Relaxed crystal structures

InAl4Sb5 (Imm2), relaxed in r2SCAN:
{"group": "Imm2", "cell": {"a": 4.418, "b": 22.103, "c": 6.252}, "sites": [["In", "2a", 0, 0, 0], ["Al", "4d", 0, 0.2021, 0.0007], ["Al", "4d", 0, 0.3974, 0.9992], ["Sb", "2b", 0, 0.5, 0.2244], ["Sb", "4d", 0, 0.1053, 0.2567], ["Sb", "4d", 0, 0.3, 0.2549]]}

Sc4TlAl (P-6m2), relaxed in r2SCAN:
{"group": "P-6m2", "cell": {"a": 4.962, "c": 6.251}, "sites": [["Sc", "1a", 0, 0, 0], ["Sc", "1d", "1/3", "2/3", 0.5], ["Sc", "2i", "2/3", "1/3", 0.237], ["Tl", "1b", 0, 0, 0.5], ["Al", "1c", "1/3", "2/3", 0]]}

Sc2Ga (P63/mmc), no spin, relaxed in r2SCAN:
{"group": "P6_3/mmc", "cell": {"a": 4.801, "c": 6.109}, "sites": [["Sc", "2a", 0, 0, 0], ["Sc", "2c", "1/3", "2/3", 0.25], ["Ga", "2d", "1/3", "2/3", 0.75]]}

Sc4TlAl (P-6m2), relaxed in PBEsol:
{"group": "P-6m2", "cell": {"a": 4.923, "c": 6.172}, "sites": [["Sc", "1a", 0, 0, 0], ["Sc", "1d", "1/3", "2/3", 0.5], ["Sc", "2i", "2/3", "1/3", 0.2411], ["Tl", "1b", 0, 0, 0.5], ["Al", "1c", "1/3", "2/3", 0]]}

Sc4Bi3 (I-43d), relaxed in r2SCAN:
{"group": "I-43d", "cell": {"a": 8.911}, "sites": [["Sc", "16c", 0.0795, 0.0795, 0.0795], ["Bi", "12a", 0.375, 0, 0.25]]}

Sc3PN (Cmcm), relaxed in r2SCAN:
{"group": "Cmcm", "cell": {"a": 3.464, "b": 10.921, "c": 8.338}, "sites": [["Sc", "4c", 0, 0.0616, 0.25], ["Sc", "8f", 0, 0.3715, 0.0528], ["P", "4c", 0, 0.7466, 0.25], ["N", "4a", 0, 0, 0]]}

Sc3PN (Pnma), relaxed in r2SCAN:
{"group": "Pnma", "cell": {"a": 6.538, "b": 8.426, "c": 5.751}, "sites": [["Sc", "4c", 0.4713, 0.25, 0.111], ["Sc", "8d", 0.3103, 0.0469, 0.6758], ["P", "4c", 0.1023, 0.25, 0.9483], ["N", "4b", 0, 0, 0.5]]}
